Relaxed structures from a DFT study of HCHO adsorbed on Si0.5Ge0.5(100)-(2×1), with one H on each dimer atom

They can include metastable forms and reference structures, such as a clean host or a free molecule. Learned potentials proposed many of the starting structures, and made any amorphous part.

A slab (CGe28H26OSi28), relaxed in r2SCAN+rVV10 with the first 32 atoms held:
84
Lattice="11.0667 0 0 0 11.0667 0 0 0 28" pbc="T T F"
H 3.598 0.842 5.015
H 9.121 0.841 5.006
H 4.704 1.916 5.021
H 10.257 1.954 5.036
H 0.807 3.582 5.037
H 6.372 3.599 5.017
H 1.93 4.685 5.029
H 7.483 4.721 5.046
H 9.133 6.326 5.044
H 3.584 6.371 5
H 4.724 7.489 5.036
H 10.237 7.505 5.044
H 0.831 9.102 5.049
H 6.342 9.119 5.042
H 1.928 10.234 5.017
H 7.467 10.225 5.018
Ge 2.767 0 5.959
Ge 8.3 0 5.959
Si 0 2.767 5.959
Ge 5.533 2.767 5.959
Ge 2.767 5.533 5.959
Si 8.3 5.533 5.959
Si 0 8.3 5.959
Si 5.533 8.3 5.959
Si 1.383 1.383 7.343
Ge 6.917 1.383 7.343
Si 4.15 4.15 7.343
Ge 9.683 4.15 7.343
Si 1.383 6.917 7.343
Si 6.917 6.917 7.343
Ge 4.15 9.683 7.343
Ge 9.683 9.683 7.343
Si 2.725 2.807 8.675
Si 0.049 5.513 8.702
Ge 5.534 5.534 8.721
Ge 2.754 8.278 8.742
Si 8.258 8.302 8.689
Si 5.548 11.049 8.714
Ge 11.064 0.045 8.761
Ge 8.333 2.739 8.787
Ge 4.121 1.388 9.989
Ge 9.664 6.898 9.987
Si 1.367 4.129 10.132
Si 6.935 4.162 10.059
Si 1.396 9.701 10.056
Si 9.715 1.397 10.23
Ge 4.162 6.919 10.221
Ge 6.903 9.666 10.166
Ge 5.54 2.78 11.371
Si 8.28 5.539 11.36
Ge 11.053 8.323 11.362
Si 2.77 11.057 11.356
Si 0.04 2.765 11.577
Ge 2.731 5.488 11.614
Si 5.537 8.305 11.639
Ge 8.338 11.053 11.632
Si 1.46 1.29 12.819
Si 6.986 6.837 12.842
Si 4.082 9.775 12.84
Ge 6.833 1.431 12.933
Ge 9.638 4.232 12.852
Ge 1.286 6.984 12.928
Si 9.777 9.604 12.909
Ge 4.23 4.086 12.957
Si 4.995 0.457 14.112
Ge 3.26 2.18 14.143
Si 6.099 5.05 14.125
Si 10.523 6.049 14.135
Ge 8.797 7.78 14.12
Ge 2.253 8.886 14.119
Si 0.5 10.599 14.063
Ge 7.8 3.299 14.165
H 5.345 0.041 15.502
H 10.864 5.653 15.533
H 5.1 7.436 15.485
H 8.373 8.153 15.549
H 0.16 11.006 15.459
H 2.83 2.516 15.58
H 8.206 2.963 15.608
H 3.821 6.202 15.588
H 2.635 8.567 15.575
O 5.77 5.472 15.688
C 4.813 6.489 15.957
H 4.764 6.631 17.036

A slab (CGe28H26OSi28), relaxed in r2SCAN+rVV10 with the first 32 atoms held:
84
Lattice="11.0667 0 0 0 11.0667 0 0 0 28" pbc="T T F"
H 3.598 0.842 5.015
H 9.121 0.841 5.006
H 4.704 1.916 5.021
H 10.257 1.954 5.036
H 0.807 3.582 5.037
H 6.372 3.599 5.017
H 1.93 4.685 5.029
H 7.483 4.721 5.046
H 9.133 6.326 5.044
H 3.584 6.371 5
H 4.724 7.489 5.036
H 10.237 7.505 5.044
H 0.831 9.102 5.049
H 6.342 9.119 5.042
H 1.928 10.234 5.017
H 7.467 10.225 5.018
Ge 2.767 0 5.959
Ge 8.3 0 5.959
Si 0 2.767 5.959
Ge 5.533 2.767 5.959
Ge 2.767 5.533 5.959
Si 8.3 5.533 5.959
Si 0 8.3 5.959
Si 5.533 8.3 5.959
Si 1.383 1.383 7.343
Ge 6.917 1.383 7.343
Si 4.15 4.15 7.343
Ge 9.683 4.15 7.343
Si 1.383 6.917 7.343
Si 6.917 6.917 7.343
Ge 4.15 9.683 7.343
Ge 9.683 9.683 7.343
Si 2.724 2.807 8.674
Si 0.049 5.513 8.703
Ge 5.534 5.534 8.72
Ge 2.753 8.279 8.741
Si 8.259 8.303 8.689
Si 5.551 11.046 8.715
Ge 11.063 0.045 8.76
Ge 8.333 2.739 8.787
Ge 4.118 1.384 9.982
Ge 9.666 6.901 9.988
Si 1.365 4.126 10.134
Si 6.933 4.163 10.059
Si 1.392 9.699 10.055
Si 9.712 1.394 10.232
Ge 4.164 6.92 10.219
Ge 6.912 9.671 10.171
Ge 5.535 2.774 11.362
Si 8.28 5.542 11.356
Ge 11.044 8.333 11.367
Si 2.766 11.057 11.35
Si 0.033 2.76 11.58
Ge 2.727 5.494 11.608
Si 5.543 8.307 11.636
Ge 8.345 11.057 11.65
Si 1.454 1.282 12.819
Si 6.992 6.841 12.842
Si 4.081 9.771 12.827
Ge 6.83 1.443 12.935
Ge 4.224 4.082 12.937
Ge 9.629 4.234 12.852
Ge 1.284 6.986 12.917
Si 9.783 9.61 12.934
Si 4.979 0.467 14.088
Ge 3.248 2.188 14.133
Si 6.061 5.083 14.105
Si 10.527 6.045 14.129
Ge 8.804 7.776 14.121
Ge 2.27 8.871 14.115
Si 0.52 10.587 14.081
Ge 7.769 3.33 14.162
O 8.47 0.075 15.403
H 5.312 0.052 15.489
H 5.711 5.497 15.498
H 10.87 5.647 15.526
H 0.215 10.996 15.481
H 2.831 2.521 15.575
H 8.167 3.011 15.612
H 8.376 8.113 15.559
H 2.68 8.526 15.557
C 7.75 11.042 16.361
H 7.401 10.057 16.728
H 7.406 0.865 16.924

A slab (CGe28H26OSi28), relaxed in r2SCAN+rVV10 with the first 32 atoms held:
84
Lattice="11.0667 0 0 0 11.0667 0 0 0 28" pbc="T T F"
H 3.598 0.842 5.015
H 9.121 0.841 5.006
H 4.704 1.916 5.021
H 10.257 1.954 5.036
H 0.807 3.582 5.037
H 6.372 3.599 5.017
H 1.93 4.685 5.029
H 7.483 4.721 5.046
H 9.133 6.326 5.044
H 3.584 6.371 5
H 4.724 7.489 5.036
H 10.237 7.505 5.044
H 0.831 9.102 5.049
H 6.342 9.119 5.042
H 1.928 10.234 5.017
H 7.467 10.225 5.018
Ge 2.767 0 5.959
Ge 8.3 0 5.959
Si 0 2.767 5.959
Ge 5.533 2.767 5.959
Ge 2.767 5.533 5.959
Si 8.3 5.533 5.959
Si 0 8.3 5.959
Si 5.533 8.3 5.959
Si 1.383 1.383 7.343
Ge 6.917 1.383 7.343
Si 4.15 4.15 7.343
Ge 9.683 4.15 7.343
Si 1.383 6.917 7.343
Si 6.917 6.917 7.343
Ge 4.15 9.683 7.343
Ge 9.683 9.683 7.343
Si 2.725 2.805 8.674
Si 0.05 5.513 8.702
Ge 5.534 5.534 8.721
Ge 2.755 8.278 8.742
Si 8.257 8.303 8.689
Si 5.549 11.045 8.715
Ge 11.064 0.046 8.76
Ge 8.332 2.741 8.786
Ge 4.117 1.381 9.986
Ge 9.662 6.897 9.985
Si 1.368 4.129 10.132
Si 6.936 4.165 10.06
Si 1.397 9.703 10.055
Si 9.712 1.396 10.228
Ge 4.171 6.926 10.222
Ge 6.901 9.661 10.172
Ge 5.537 2.774 11.361
Si 8.275 5.548 11.362
Ge 11.05 8.326 11.355
Si 2.77 11.054 11.361
Si 0.034 2.766 11.574
Ge 2.736 5.495 11.605
Ge 8.335 11.055 11.633
Si 5.541 8.305 11.658
Si 1.455 1.294 12.814
Ge 9.632 4.235 12.844
Ge 6.825 1.434 12.931
Ge 4.229 4.081 12.94
Si 6.994 6.839 12.865
Ge 1.285 6.982 12.912
Si 9.775 9.603 12.907
Si 4.085 9.779 12.852
Si 4.985 0.471 14.117
Ge 3.252 2.19 14.134
Si 6.072 5.068 14.113
Si 10.532 6.045 14.124
Ge 8.812 7.775 14.127
Ge 2.242 8.886 14.101
Si 0.494 10.602 14.059
Ge 7.78 3.316 14.152
O 5.671 8.362 15.307
H 5.324 0.106 15.522
H 5.726 5.438 15.518
H 10.884 5.646 15.519
H 0.158 11.005 15.458
H 2.822 2.537 15.57
H 8.19 2.973 15.596
H 8.431 8.143 15.566
H 2.61 8.546 15.563
C 5.015 8.284 16.314
H 4.644 7.312 16.693
H 4.763 9.18 16.913

A slab (CGe28H26OSi28), relaxed in r2SCAN+rVV10 with the first 32 atoms held:
84
Lattice="11.0667 0 0 0 11.0667 0 0 0 28" pbc="T T F"
H 3.598 0.842 5.015
H 9.121 0.841 5.006
H 4.704 1.916 5.021
H 10.257 1.954 5.036
H 0.807 3.582 5.037
H 6.372 3.599 5.017
H 1.93 4.685 5.029
H 7.483 4.721 5.046
H 9.133 6.326 5.044
H 3.584 6.371 5
H 4.724 7.489 5.036
H 10.237 7.505 5.044
H 0.831 9.102 5.049
H 6.342 9.119 5.042
H 1.928 10.234 5.017
H 7.467 10.225 5.018
Ge 2.767 0 5.959
Ge 8.3 0 5.959
Si 0 2.767 5.959
Ge 5.533 2.767 5.959
Ge 2.767 5.533 5.959
Si 8.3 5.533 5.959
Si 0 8.3 5.959
Si 5.533 8.3 5.959
Si 1.383 1.383 7.343
Ge 6.917 1.383 7.343
Si 4.15 4.15 7.343
Ge 9.683 4.15 7.343
Si 1.383 6.917 7.343
Si 6.917 6.917 7.343
Ge 4.15 9.683 7.343
Ge 9.683 9.683 7.343
Si 2.725 2.806 8.674
Si 0.05 5.512 8.703
Ge 5.534 5.535 8.721
Ge 2.755 8.278 8.742
Si 8.256 8.303 8.689
Si 5.549 11.046 8.715
Ge 11.064 0.045 8.759
Ge 8.332 2.741 8.787
Ge 4.116 1.382 9.985
Ge 9.663 6.898 9.985
Si 1.37 4.129 10.134
Si 6.934 4.165 10.06
Si 1.399 9.704 10.054
Si 9.714 1.397 10.227
Ge 4.168 6.924 10.223
Ge 6.899 9.66 10.171
Ge 5.535 2.775 11.361
Si 8.278 5.546 11.362
Ge 11.055 8.323 11.355
Si 2.773 11.052 11.361
Si 0.038 2.763 11.574
Ge 2.734 5.496 11.611
Ge 8.334 11.055 11.628
Si 5.534 8.307 11.658
Si 1.457 1.289 12.815
Ge 9.635 4.231 12.844
Ge 6.825 1.432 12.927
Ge 4.229 4.079 12.943
Si 6.986 6.834 12.858
Ge 1.293 6.992 12.92
Si 9.782 9.612 12.899
Si 4.077 9.774 12.858
Si 4.987 0.465 14.111
Ge 3.254 2.185 14.138
Ge 7.782 3.312 14.149
Si 6.073 5.062 14.119
Si 10.54 6.04 14.121
Ge 8.821 7.772 14.099
Ge 2.252 8.884 14.13
Si 0.502 10.597 14.062
O 5.358 8.223 15.326
H 5.341 0.089 15.512
H 5.74 5.425 15.526
H 10.871 5.653 15.524
H 8.429 8.145 15.546
H 0.145 11.011 15.453
H 2.827 2.53 15.574
H 8.193 2.967 15.592
H 2.607 8.545 15.584
C 6.027 8.313 16.322
H 6.379 9.293 16.7
H 6.314 7.421 16.912

A slab (CGe28H26OSi28), relaxed in r2SCAN+rVV10 with the first 32 atoms held:
84
Lattice="11.0667 0 0 0 11.0667 0 0 0 28" pbc="T T F"
H 3.598 0.842 5.015
H 9.121 0.841 5.006
H 4.704 1.916 5.021
H 10.257 1.954 5.036
H 0.807 3.582 5.037
H 6.372 3.599 5.017
H 1.93 4.685 5.029
H 7.483 4.721 5.046
H 9.133 6.326 5.044
H 3.584 6.371 5
H 4.724 7.489 5.036
H 10.237 7.505 5.044
H 0.831 9.102 5.049
H 6.342 9.119 5.042
H 1.928 10.234 5.017
H 7.467 10.225 5.018
Ge 2.767 0 5.959
Ge 8.3 0 5.959
Si 0 2.767 5.959
Ge 5.533 2.767 5.959
Ge 2.767 5.533 5.959
Si 8.3 5.533 5.959
Si 0 8.3 5.959
Si 5.533 8.3 5.959
Si 1.383 1.383 7.343
Ge 6.917 1.383 7.343
Si 4.15 4.15 7.343
Ge 9.683 4.15 7.343
Si 1.383 6.917 7.343
Si 6.917 6.917 7.343
Ge 4.15 9.683 7.343
Ge 9.683 9.683 7.343
Si 2.725 2.806 8.674
Si 0.05 5.513 8.703
Ge 5.533 5.535 8.721
Ge 2.755 8.278 8.742
Si 8.257 8.302 8.689
Si 5.549 11.045 8.715
Ge 11.065 0.045 8.76
Ge 8.332 2.741 8.786
Ge 4.117 1.381 9.984
Ge 9.663 6.898 9.987
Si 1.369 4.13 10.133
Si 6.936 4.167 10.058
Si 1.398 9.703 10.057
Si 9.713 1.397 10.227
Ge 4.168 6.925 10.223
Ge 6.899 9.659 10.172
Ge 5.534 2.778 11.356
Si 8.274 5.549 11.363
Ge 11.053 8.324 11.359
Si 2.771 11.055 11.361
Si 0.035 2.766 11.573
Ge 2.733 5.498 11.611
Ge 8.337 11.052 11.628
Si 5.538 8.302 11.659
Si 1.452 1.29 12.814
Ge 9.635 4.237 12.844
Ge 6.832 1.438 12.918
Ge 4.232 4.084 12.939
Si 6.989 6.834 12.866
Ge 1.29 6.99 12.924
Si 9.777 9.606 12.906
Si 4.078 9.773 12.854
Si 4.982 0.483 14.091
Ge 3.246 2.196 14.13
Ge 7.783 3.315 14.148
Si 6.073 5.061 14.121
Si 10.532 6.047 14.127
Ge 8.807 7.776 14.12
Ge 2.251 8.885 14.128
Si 0.498 10.598 14.062
O 5.44 8.131 15.327
H 5.334 0.109 15.498
H 5.733 5.42 15.526
H 10.873 5.649 15.525
H 0.15 11.013 15.455
H 2.829 2.529 15.572
H 8.193 2.96 15.589
H 8.422 8.148 15.561
H 2.605 8.553 15.586
C 5.53 8.792 16.328
H 6.508 9.149 16.703
H 4.639 9.067 16.924
